Relaxed structures from a DFT study of these cases:
- Zn (P63/mmc)
- pseudomorphic Zn on Rh(100)

They can include metastable forms and reference structures, such as a clean host or a free molecule. Learned potentials proposed many of the starting structures, and made any amorphous part.

Whole layers (Rh9Zn), relaxed in r2SCAN+rVV10 with the first 2 atoms held:
10
Lattice="2.6787 0 0 0 2.6787 0 0 0 37.2" pbc="T T F"
Rh 0 0 2
Rh 1.339 1.339 3.894
Rh 0 0 5.78
Rh 1.339 1.339 7.686
Rh 0 0 9.574
Rh 1.339 1.339 11.465
Rh 0 0 13.373
Rh 1.339 1.339 15.258
Rh 0 0 17.147
Zn 1.339 1.339 18.885

Whole layers (Rh9Zn), relaxed in PBEsol with the first 2 atoms held:
10
Lattice="2.673 0 0 0 2.673 0 0 0 37.1215" pbc="T T F"
Rh 0 0 1.996
Rh 1.337 1.337 3.886
Rh 0 0 5.767
Rh 1.337 1.337 7.668
Rh 0 0 9.553
Rh 1.337 1.337 11.441
Rh 0 0 13.343
Rh 1.337 1.337 15.224
Rh 0 0 17.104
Zn 1.337 1.337 18.855

Whole layers (Rh9Zn), relaxed in rev-vdW-DF2 with the first 2 atoms held:
10
Lattice="2.6953 0 0 0 2.6953 0 0 0 37.4306" pbc="T T F"
Rh 0 0 2.012
Rh 1.348 1.348 3.918
Rh 0 0 5.814
Rh 1.348 1.348 7.731
Rh 0 0 9.631
Rh 1.348 1.348 11.534
Rh 0 0 13.452
Rh 1.348 1.348 15.348
Rh 0 0 17.245
Zn 1.348 1.348 19.02

Whole layers (Rh9Zn), relaxed in RPBE with the first 2 atoms held:
10
Lattice="2.725 0 0 0 2.725 0 0 0 37.8443" pbc="T T F"
Rh 0 0 2.035
Rh 1.363 1.363 3.961
Rh 0 0 5.878
Rh 1.363 1.363 7.816
Rh 0 0 9.737
Rh 1.363 1.363 11.662
Rh 0 0 13.602
Rh 1.363 1.363 15.518
Rh 0 0 17.439
Zn 1.363 1.363 19.227

Whole layers (Rh9Zn2), relaxed in PBEsol with the first 2 atoms held:
11
Lattice="2.673 0 0 0 2.673 0 0 0 37.1215" pbc="T T F"
Rh 0 0 1.996
Rh 1.337 1.337 3.886
Rh 0 0 5.767
Rh 1.337 1.337 7.668
Rh 0 0 9.552
Rh 1.337 1.337 11.441
Rh 0 0 13.338
Rh 1.337 1.337 15.225
Rh 0.001 0.001 17.097
Zn 1.337 1.337 18.894
Zn 0 0 20.907

Whole layers (Rh9Zn2), relaxed in rev-vdW-DF2 with the first 2 atoms held:
11
Lattice="2.6953 0 0 0 2.6953 0 0 0 37.4306" pbc="T T F"
Rh 0 0 2.012
Rh 1.348 1.348 3.918
Rh 0 0 5.815
Rh 1.347 1.347 7.732
Rh 2.695 2.695 9.632
Rh 1.347 1.347 11.536
Rh 2.695 2.695 13.451
Rh 1.347 1.347 15.353
Rh 2.695 2.695 17.243
Zn 1.347 1.347 19.055
Zn 2.695 2.695 21.182

Whole layers (Rh9Zn2), relaxed in RPBE with the first 2 atoms held:
11
Lattice="2.725 0 0 0 2.725 0 0 0 37.8443" pbc="T T F"
Rh 0 0 2.035
Rh 1.363 1.363 3.961
Rh 0 0 5.877
Rh 1.362 1.362 7.817
Rh 0 0 9.737
Rh 1.362 1.362 11.663
Rh 2.725 2.725 13.599
Rh 1.362 1.362 15.523
Rh 2.725 2.725 17.432
Zn 1.362 1.362 19.27
Zn 2.724 2.724 21.478

Whole layers (Rh9Zn2), relaxed in r2SCAN+rVV10 with the first 2 atoms held:
11
Lattice="2.6787 0 0 0 2.6787 0 0 0 37.2" pbc="T T F"
Rh 0 0 2
Rh 1.339 1.339 3.894
Rh 2.678 2.678 5.781
Rh 1.337 1.337 7.688
Rh 2.676 2.676 9.576
Rh 1.336 1.336 11.469
Rh 2.674 2.674 13.373
Rh 1.335 1.335 15.263
Rh 2.674 2.674 17.144
Zn 1.335 1.335 18.93
Zn 2.674 2.674 20.923

Whole layers (Rh9Zn3), relaxed in PBEsol with the first 2 atoms held:
12
Lattice="2.673 0 0 0 2.673 0 0 0 37.1215" pbc="T T F"
Rh 0 0 1.996
Rh 1.337 1.337 3.886
Rh 0 0 5.768
Rh 1.336 1.336 7.669
Rh 0 0 9.554
Rh 1.336 1.336 11.442
Rh 0 0 13.34
Rh 1.336 1.336 15.227
Rh 0 0 17.095
Zn 1.336 1.336 18.907
Zn 0 0 20.891
Zn 1.336 1.336 22.902

Whole layers (Rh9Zn3), relaxed in rev-vdW-DF2 with the first 2 atoms held:
12
Lattice="2.6953 0 0 0 2.6953 0 0 0 37.4306" pbc="T T F"
Rh 0 0 2.012
Rh 1.348 1.348 3.918
Rh 2.695 2.695 5.815
Rh 1.347 1.347 7.732
Rh 2.695 2.695 9.632
Rh 1.347 1.347 11.536
Rh 2.694 2.694 13.45
Rh 1.346 1.346 15.353
Rh 2.694 2.694 17.239
Zn 1.346 1.346 19.065
Zn 2.693 2.693 21.131
Zn 1.345 1.345 23.288

Whole layers (Rh9Zn3), relaxed in RPBE with the first 2 atoms held:
12
Lattice="2.725 0 0 0 2.725 0 0 0 37.8443" pbc="T T F"
Rh 0 0 2.035
Rh 1.363 1.363 3.961
Rh 0 0 5.878
Rh 1.363 1.363 7.817
Rh 0 0 9.739
Rh 1.363 1.363 11.664
Rh 0.001 0.001 13.599
Rh 1.363 1.363 15.524
Rh 0.001 0.001 17.429
Zn 1.363 1.363 19.28
Zn 0.001 0.001 21.429
Zn 1.364 1.364 23.662

Whole layers (Rh9Zn3), relaxed in r2SCAN+rVV10 with the first 2 atoms held:
12
Lattice="2.6787 0 0 0 2.6787 0 0 0 37.2" pbc="T T F"
Rh 0 0 2
Rh 1.339 1.339 3.894
Rh 0 0 5.78
Rh 1.339 1.339 7.686
Rh 0 0 9.573
Rh 1.34 1.34 11.464
Rh 0 0 13.368
Rh 1.34 1.34 15.258
Rh 0 0 17.134
Zn 1.34 1.34 18.938
Zn 0 0 20.905
Zn 1.339 1.339 22.89

Whole layers (Rh9Zn, net moment 0.9 μB), relaxed in r2SCAN+rVV10 with the first 2 atoms held:
10
Lattice="2.6787 0 0 0 2.6787 0 0 0 37.2" pbc="T T F"
Rh 0 0 2
Rh 1.339 1.339 3.894
Rh 0 0 5.78
Rh 1.339 1.339 7.684
Rh 0 0 9.575
Rh 1.339 1.339 11.472
Rh 0 0 13.369
Rh 1.339 1.339 15.233
Zn 0 0 17.099
Rh 1.339 1.339 18.916

Whole layers (Rh9Zn, net moment 0.3 μB), relaxed in PBEsol with the first 2 atoms held:
10
Lattice="2.673 0 0 0 2.673 0 0 0 37.1215" pbc="T T F"
Rh 0 0 1.996
Rh 1.337 1.337 3.886
Rh 0 0 5.767
Rh 1.337 1.337 7.666
Rh 0 0 9.554
Rh 1.337 1.337 11.446
Rh 0 0 13.339
Rh 1.337 1.337 15.197
Zn 0 0 17.066
Rh 1.337 1.337 18.853

Whole layers (Rh9Zn, net moment 0.4 μB), relaxed in rev-vdW-DF2 with the first 2 atoms held:
10
Lattice="2.6953 0 0 0 2.6953 0 0 0 37.4306" pbc="T T F"
Rh 0 0 2.012
Rh 1.348 1.348 3.918
Rh 0 0 5.815
Rh 1.348 1.348 7.729
Rh 0 0 9.632
Rh 1.348 1.348 11.541
Rh 0 0 13.448
Rh 1.348 1.348 15.324
Zn 0 0 17.211
Rh 1.348 1.348 19.023

Whole layers (Rh9Zn, net moment 0.6 μB), relaxed in RPBE with the first 2 atoms held:
10
Lattice="2.725 0 0 0 2.725 0 0 0 37.8443" pbc="T T F"
Rh 0 0 2.035
Rh 1.363 1.363 3.961
Rh 0 0 5.877
Rh 1.363 1.363 7.814
Rh 0 0 9.738
Rh 1.363 1.363 11.668
Rh 0 0 13.597
Rh 1.363 1.363 15.49
Zn 0 0 17.416
Rh 1.363 1.363 19.265
